Relaxed structures from a DFT study of O on C's site at the 90° Shockley partial in C (Fd-3m)

They can include metastable forms and reference structures, such as a clean host or a free molecule. Learned potentials proposed many of the starting structures, and made any amorphous part.

The defect in the perfect supercell (C575O, charge -2), relaxed in r2SCAN:
576
Lattice="13.0796 -12.3316 0 13.0796 12.3316 0 0 0 10.0687" pbc="T T T"
C 13.079 -12.329 0.006
C 13.081 -10.786 0.003
C 14.533 -10.276 0.001
C 10.175 -8.729 0.003
C 11.629 -8.216 0.001
C 7.266 -6.676 0.002
C 11.629 -6.677 -0.001
C 8.72 -6.163 0.001
C 8.72 -4.623 0.001
C 5.812 -4.109 0.002
C 10.175 -4.11 -0.001
C 5.812 -2.569 0.002
C 10.175 -2.57 -0.001
C 23.244 -2.568 0.009
C 2.903 -2.056 0.004
C 7.266 -2.056 0.001
C 2.905 -0.515 0.002
C 7.267 -0.516 0
C 11.629 -0.516 -0.001
C 20.336 -0.482 0.028
C 24.707 -0.507 0.006
C 4.358 -0.002 0.001
C 8.721 -0.002 -0.001
C 13.082 -0.001 -0.001
C 21.804 0.017 0.01
C 4.359 1.538 -0.001
C 8.721 1.538 -0.001
C 13.081 1.54 0.001
C 17.441 1.545 0.001
C 21.802 1.551 0.007
C 10.175 2.052 0
C 14.534 2.056 0.001
C 18.892 2.064 0.004
C 23.256 2.065 0.004
C 10.174 3.592 0.004
C 14.533 3.597 0.003
C 18.891 3.603 0.003
C 11.626 4.11 0.003
C 15.985 4.113 0.003
C 20.346 4.115 0.003
C 11.625 5.651 0.006
C 15.984 5.654 0.004
C 8.741 6.181 0.032
C 13.076 6.166 0.006
C 17.438 6.169 0.003
C 13.077 7.708 0.011
C 17.438 7.709 0.004
C 10.171 8.209 0.044
C 14.529 8.221 0.006
C 14.529 9.763 0.006
C 11.617 10.277 0.01
C 8.864 7.625 0.238
C 18.173 -6.68 1.249
C 15.27 -4.624 1.248
C 19.647 -4.624 1.236
C 16.731 -4.111 1.242
C 16.726 -2.568 1.25
C 18.181 -2.056 1.246
C 6.547 6.167 1.245
C 12.354 -10.273 1.261
C 12.355 -8.732 1.259
C 16.715 -8.736 1.255
C 9.447 -8.216 1.261
C 13.808 -8.22 1.257
C 9.447 -6.676 1.26
C 13.809 -6.678 1.255
C 6.539 -6.163 1.261
C 10.901 -6.163 1.258
C 15.264 -6.165 1.252
C 6.539 -4.623 1.261
C 10.902 -4.623 1.257
C 7.993 -4.11 1.259
C 12.356 -4.11 1.255
C 21.112 -4.122 1.27
C 3.631 -2.569 1.262
C 7.994 -2.57 1.259
C 12.357 -2.57 1.256
C 21.081 -2.567 1.253
C 5.085 -2.056 1.26
C 9.448 -2.056 1.258
C 13.811 -2.056 1.255
C 22.526 -2.054 1.262
C 0.727 -0.512 1.264
C 5.086 -0.516 1.259
C 9.448 -0.517 1.258
C 13.809 -0.515 1.257
C 18.172 -0.508 1.257
C 22.528 -0.507 1.266
C 2.179 0 1.262
C 6.539 -0.003 1.258
C 10.902 -0.003 1.258
C 15.263 0 1.257
C 19.617 0.03 1.271
C 23.979 0.004 1.265
C 2.181 1.542 1.259
C 6.54 1.537 1.257
C 10.902 1.537 1.259
C 15.261 1.542 1.259
C 23.981 1.546 1.262
C 19.615 1.559 1.271
C 3.633 2.054 1.257
C 7.994 2.051 1.258
C 12.354 2.053 1.26
C 16.713 2.058 1.26
C 21.073 2.065 1.264
C 7.997 3.591 1.258
C 12.353 3.595 1.261
C 16.712 3.6 1.261
C 21.073 3.603 1.262
C 5.089 4.109 1.253
C 9.456 4.09 1.273
C 13.806 4.111 1.262
C 18.165 4.116 1.262
C 9.452 5.624 1.268
C 13.805 5.652 1.264
C 18.164 5.656 1.262
C 10.907 6.163 1.268
C 15.258 6.167 1.264
C 10.936 7.714 1.281
C 15.259 7.708 1.265
C 12.374 8.221 1.284
C 16.711 8.222 1.263
C 12.355 9.764 1.269
C 13.805 10.278 1.266
C 13.08 -10.789 2.52
C 14.533 -10.276 2.518
C 10.174 -8.731 2.519
C 14.534 -8.734 2.515
C 11.627 -8.219 2.518
C 15.987 -8.222 2.513
C 7.266 -6.675 2.52
C 11.628 -6.678 2.516
C 15.99 -6.679 2.51
C 8.72 -6.163 2.518
C 13.082 -6.165 2.514
C 17.444 -6.167 2.506
C 8.72 -4.623 2.518
C 13.084 -4.624 2.512
C 17.45 -4.624 2.503
C 5.812 -4.109 2.52
C 10.174 -4.11 2.516
C 14.539 -4.111 2.509
C 18.905 -4.112 2.497
C 5.812 -2.569 2.519
C 10.175 -2.57 2.516
C 14.538 -2.569 2.512
C 18.902 -2.568 2.508
C 23.254 -2.565 2.527
C 2.905 -2.055 2.522
C 7.266 -2.056 2.518
C 11.629 -2.057 2.515
C 15.993 -2.056 2.51
C 20.355 -2.053 2.512
C 2.906 -0.514 2.52
C 7.267 -0.517 2.517
C 11.629 -0.517 2.516
C 15.99 -0.513 2.515
C 20.346 -0.505 2.52
C 24.706 -0.511 2.523
C 0 0.002 2.522
C 4.359 -0.001 2.518
C 8.721 -0.004 2.517
C 13.082 -0.002 2.516
C 17.442 0.002 2.515
C 21.801 0.005 2.522
C 4.36 1.539 2.516
C 8.721 1.535 2.517
C 13.081 1.54 2.518
C 17.44 1.546 2.519
C 21.799 1.547 2.522
C 10.178 2.045 2.522
C 5.813 2.052 2.515
C 14.534 2.055 2.518
C 18.891 2.069 2.523
C 23.253 2.059 2.521
C 5.815 3.593 2.512
C 10.177 3.58 2.522
C 14.533 3.597 2.52
C 18.89 3.606 2.523
C 7.268 4.107 2.512
C 11.629 4.106 2.522
C 15.985 4.113 2.52
C 20.345 4.117 2.521
C 7.269 5.648 2.51
C 11.629 5.649 2.523
C 15.985 5.654 2.522
C 8.721 6.161 2.521
C 13.083 6.165 2.526
C 17.438 6.17 2.521
C 8.715 7.714 2.547
C 13.093 7.709 2.532
C 17.438 7.709 2.521
C 10.18 8.224 2.533
C 14.539 8.221 2.53
C 14.533 9.763 2.525
C 11.625 10.278 2.526
C 12.352 -10.275 3.778
C 12.353 -8.733 3.776
C 16.713 -8.737 3.771
C 9.447 -8.217 3.777
C 13.806 -8.221 3.774
C 9.447 -6.677 3.776
C 13.807 -6.679 3.771
C 18.166 -6.682 3.766
C 6.539 -6.162 3.778
C 10.9 -6.164 3.775
C 15.26 -6.166 3.768
C 6.54 -4.622 3.778
C 10.901 -4.624 3.774
C 15.262 -4.624 3.766
C 19.621 -4.626 3.762
C 7.993 -4.11 3.777
C 12.355 -4.111 3.772
C 16.715 -4.111 3.762
C 21.075 -4.113 3.787
C 3.632 -2.569 3.781
C 7.994 -2.57 3.776
C 12.356 -2.57 3.773
C 16.718 -2.568 3.769
C 21.072 -2.566 3.781
C 5.085 -2.056 3.778
C 9.448 -2.057 3.775
C 13.81 -2.056 3.772
C 18.172 -2.055 3.769
C 22.526 -2.053 3.783
C 0.725 -0.513 3.781
C 5.086 -0.516 3.776
C 9.448 -0.518 3.775
C 13.809 -0.515 3.774
C 18.169 -0.511 3.774
C 22.525 -0.51 3.782
C 2.179 -0.001 3.778
C 6.54 -0.003 3.775
C 10.903 -0.006 3.776
C 15.262 0 3.774
C 19.622 0.005 3.778
C 23.978 0.002 3.781
C 2.179 1.541 3.776
C 6.54 1.537 3.773
C 10.903 1.532 3.777
C 15.26 1.542 3.776
C 19.618 1.55 3.778
C 23.979 1.544 3.779
C 7.994 2.049 3.773
C 3.632 2.053 3.774
C 12.355 2.051 3.777
C 16.713 2.059 3.777
C 21.073 2.061 3.779
C 7.994 3.59 3.771
C 12.354 3.593 3.779
C 16.712 3.601 3.779
C 21.072 3.602 3.778
C 5.086 4.107 3.769
C 9.448 4.101 3.776
C 13.807 4.11 3.78
C 18.164 4.12 3.779
C 9.445 5.644 3.775
C 13.806 5.652 3.783
C 18.164 5.658 3.779
C 6.54 6.162 3.764
C 10.899 6.164 3.781
C 15.259 6.167 3.782
C 10.899 7.709 3.788
C 15.261 7.709 3.786
C 12.354 8.221 3.788
C 16.713 8.222 3.783
C 12.351 9.764 3.785
C 13.804 10.277 3.783
C 13.078 -10.79 5.037
C 14.531 -10.277 5.034
C 10.173 -8.732 5.036
C 14.532 -8.736 5.032
C 11.626 -8.219 5.034
C 15.985 -8.224 5.029
C 7.266 -6.676 5.036
C 11.627 -6.678 5.033
C 15.984 -6.682 5.026
C 8.72 -6.163 5.035
C 13.08 -6.165 5.03
C 17.436 -6.17 5.022
C 8.721 -4.623 5.035
C 13.08 -4.624 5.029
C 17.434 -4.626 5.019
C 5.813 -4.109 5.038
C 10.175 -4.11 5.033
C 14.531 -4.111 5.026
C 18.885 -4.115 5.013
C 5.813 -2.57 5.037
C 10.175 -2.57 5.034
C 14.535 -2.569 5.029
C 18.894 -2.568 5.03
C 23.246 -2.568 5.045
C 2.904 -2.056 5.039
C 7.266 -2.057 5.035
C 11.629 -2.057 5.033
C 15.989 -2.055 5.029
C 20.347 -2.053 5.042
C 2.905 -0.515 5.037
C 7.267 -0.517 5.034
C 11.629 -0.518 5.034
C 15.988 -0.513 5.031
C 20.344 -0.506 5.038
C 24.703 -0.513 5.041
C 4.358 -0.003 5.035
C 8.721 -0.005 5.033
C 13.082 -0.002 5.034
C 17.441 0.002 5.033
C 21.799 0.004 5.04
C 4.359 1.538 5.033
C 8.721 1.534 5.032
C 13.081 1.539 5.035
C 17.439 1.546 5.034
C 21.799 1.546 5.038
C 10.176 2.046 5.033
C 5.812 2.05 5.031
C 14.534 2.055 5.036
C 18.891 2.068 5.034
C 23.252 2.059 5.037
C 5.812 3.59 5.028
C 10.174 3.584 5.033
C 14.532 3.597 5.038
C 18.89 3.606 5.035
C 7.266 4.101 5.027
C 11.626 4.107 5.037
C 15.985 4.113 5.038
C 20.345 4.117 5.036
C 7.263 5.642 5.022
C 11.623 5.651 5.04
C 15.985 5.654 5.04
C 8.717 6.154 5.027
C 13.076 6.166 5.042
C 17.438 6.17 5.039
C 8.71 7.704 5.025
C 13.071 7.708 5.048
C 17.439 7.709 5.04
C 10.165 8.22 5.045
C 14.528 8.222 5.045
C 14.529 9.763 5.042
C 11.621 10.276 5.044
C 13.077 12.331 5.039
C 12.352 -10.275 6.295
C 12.353 -8.733 6.293
C 16.71 -8.74 6.288
C 9.447 -8.216 6.294
C 13.805 -8.221 6.291
C 9.447 -6.677 6.293
C 13.806 -6.68 6.288
C 18.16 -6.689 6.279
C 6.539 -6.163 6.295
C 10.901 -6.164 6.292
C 15.256 -6.168 6.285
C 6.54 -4.623 6.295
C 10.901 -4.624 6.292
C 15.254 -4.625 6.282
C 19.601 -4.635 6.259
C 7.994 -4.11 6.294
C 12.355 -4.111 6.29
C 16.701 -4.113 6.276
C 21.058 -4.125 6.254
C 3.631 -2.569 6.297
C 7.994 -2.57 6.293
C 12.356 -2.57 6.291
C 16.716 -2.568 6.286
C 21.069 -2.573 6.306
C 5.085 -2.056 6.295
C 9.448 -2.057 6.293
C 13.809 -2.056 6.29
C 18.173 -2.055 6.292
C 22.518 -2.057 6.305
C 0.723 -0.514 6.298
C 5.085 -0.517 6.294
C 9.448 -0.517 6.292
C 13.809 -0.515 6.291
C 18.168 -0.508 6.29
C 22.523 -0.51 6.299
C 2.177 -0.002 6.295
C 6.539 -0.004 6.292
C 10.902 -0.003 6.293
C 15.262 0 6.292
C 19.615 0.026 6.286
C 23.976 0.001 6.299
C 2.178 1.539 6.293
C 6.539 1.534 6.29
C 10.901 1.537 6.293
C 15.261 1.542 6.293
C 23.979 1.545 6.296
C 19.615 1.556 6.288
C 7.993 2.046 6.289
C 3.631 2.051 6.291
C 12.354 2.053 6.294
C 16.713 2.058 6.294
C 21.073 2.064 6.294
C 7.992 3.582 6.286
C 12.352 3.595 6.296
C 16.712 3.599 6.295
C 21.073 3.602 6.294
C 5.082 4.102 6.285
C 9.448 4.093 6.286
C 13.805 4.111 6.297
C 18.165 4.116 6.295
C 9.444 5.624 6.282
C 13.802 5.653 6.299
C 18.165 5.656 6.296
C 6.53 6.149 6.273
C 10.89 6.16 6.299
C 15.256 6.167 6.298
C 10.869 7.705 6.315
C 15.255 7.708 6.301
C 12.335 8.221 6.311
C 16.71 8.222 6.298
C 12.341 9.763 6.306
C 13.799 10.275 6.301
C 14.532 -8.736 7.549
C 15.983 -8.226 7.547
C 15.983 -6.685 7.543
C 13.081 -6.165 7.549
C 17.43 -6.176 7.537
C 13.082 -4.624 7.548
C 17.419 -4.629 7.525
C 14.535 -4.11 7.546
C 18.856 -4.125 7.509
C 14.537 -2.569 7.548
C 15.991 -2.055 7.547
C 15.989 -0.513 7.549
C 20.335 -0.49 7.536
C 5.81 2.047 7.548
C 5.808 3.582 7.544
C 7.261 4.09 7.541
C 7.254 5.617 7.531
C 8.714 6.12 7.523
C 8.643 7.628 7.474
C 13.079 -10.788 7.554
C 14.531 -10.278 7.551
C 10.175 -8.73 7.553
C 11.628 -8.217 7.552
C 7.266 -6.677 7.554
C 11.628 -6.677 7.55
C 8.72 -6.163 7.553
C 8.721 -4.623 7.552
C 5.812 -4.11 7.554
C 10.175 -4.11 7.551
C 5.812 -2.569 7.553
C 10.175 -2.57 7.551
C 18.903 -2.574 7.551
C 23.224 -2.567 7.574
C 2.902 -2.056 7.556
C 7.266 -2.056 7.552
C 11.629 -2.057 7.55
C 20.361 -2.022 7.578
C 2.903 -0.516 7.554
C 7.266 -0.517 7.551
C 11.629 -0.516 7.551
C 24.702 -0.509 7.559
C 4.357 -0.004 7.552
C 8.72 -0.003 7.551
C 13.082 -0.001 7.551
C 17.442 0.002 7.551
C 21.803 0.012 7.555
C 26.155 0 7.556
C 4.357 1.535 7.55
C 8.72 1.537 7.551
C 13.081 1.54 7.552
C 17.44 1.545 7.552
C 21.801 1.549 7.553
C 10.174 2.051 7.552
C 14.534 2.055 7.553
C 18.892 2.063 7.553
C 23.255 2.063 7.554
C 10.172 3.591 7.553
C 14.532 3.597 7.554
C 18.891 3.602 7.554
C 11.624 4.109 7.555
C 15.985 4.112 7.554
C 20.346 4.115 7.554
C 11.619 5.652 7.559
C 15.984 5.654 7.556
C 13.073 6.166 7.558
C 17.438 6.168 7.555
C 13.068 7.708 7.564
C 17.438 7.709 7.555
C 10.114 8.22 7.59
C 14.525 8.221 7.559
C 14.527 9.762 7.558
C 11.61 10.274 7.564
O 20.887 -4.367 8.507
C 19.578 -4.705 8.7
C 12.357 -10.265 8.812
C 12.358 -8.728 8.81
C 16.709 -8.745 8.806
C 9.447 -8.217 8.812
C 13.809 -8.218 8.809
C 9.447 -6.677 8.811
C 13.809 -6.678 8.807
C 18.153 -6.708 8.797
C 6.539 -6.163 8.812
C 10.901 -6.164 8.81
C 15.262 -6.166 8.804
C 6.539 -4.623 8.812
C 10.902 -4.624 8.809
C 15.264 -4.624 8.804
C 7.993 -4.11 8.811
C 12.356 -4.11 8.808
C 16.718 -4.112 8.797
C 3.63 -2.569 8.814
C 7.994 -2.57 8.811
C 12.356 -2.57 8.808
C 16.721 -2.569 8.804
C 21.082 -2.28 8.828
C 5.085 -2.056 8.812
C 9.448 -2.056 8.81
C 13.81 -2.056 8.807
C 18.177 -2.058 8.805
C 22.505 -2.019 8.827
C 0.723 -0.514 8.815
C 5.085 -0.516 8.811
C 9.448 -0.516 8.81
C 13.809 -0.514 8.809
C 18.17 -0.51 8.809
C 22.553 -0.482 8.818
C 2.176 -0.002 8.812
C 6.539 -0.003 8.81
C 10.902 -0.002 8.809
C 15.263 0 8.809
C 19.618 0.012 8.814
C 23.991 0.028 8.817
C 2.178 1.538 8.811
C 6.539 1.537 8.809
C 10.901 1.538 8.81
C 15.261 1.542 8.811
C 19.618 1.549 8.813
C 23.991 1.557 8.814
C 3.629 2.049 8.809
C 7.993 2.051 8.809
C 12.354 2.054 8.811
C 16.714 2.058 8.811
C 21.073 2.061 8.813
C 7.993 3.592 8.808
C 12.352 3.596 8.813
C 16.712 3.599 8.812
C 21.073 3.601 8.813
C 5.077 4.093 8.803
C 9.444 4.112 8.813
C 13.805 4.111 8.813
C 18.165 4.115 8.813
C 9.438 5.656 8.812
C 13.803 5.653 8.815
C 18.165 5.655 8.813
C 6.513 6.119 8.786
C 10.889 6.168 8.816
C 15.257 6.167 8.814
C 10.873 7.708 8.832
C 15.256 7.708 8.816
C 12.336 8.22 8.822
C 16.71 8.222 8.814
C 12.342 9.763 8.821
C 13.799 10.275 8.817
C 17.467 -4.626 10.045
C 18.948 -4.112 10.029
C 14.535 -8.734 10.067
C 15.987 -8.223 10.065
C 15.99 -6.68 10.062
C 13.082 -6.164 10.066
C 17.445 -6.171 10.057
C 13.084 -4.624 10.065
C 14.538 -4.11 10.063
C 14.539 -2.569 10.065
C 18.922 -2.568 10.051
C 11.629 -2.056 10.067
C 15.993 -2.056 10.063
C 20.368 -2.018 10.058
C 15.991 -0.513 10.067
C 17.444 0.002 10.067
C 5.813 2.052 10.067
C 5.815 3.592 10.065
C 7.27 4.112 10.065
C 7.271 5.657 10.058
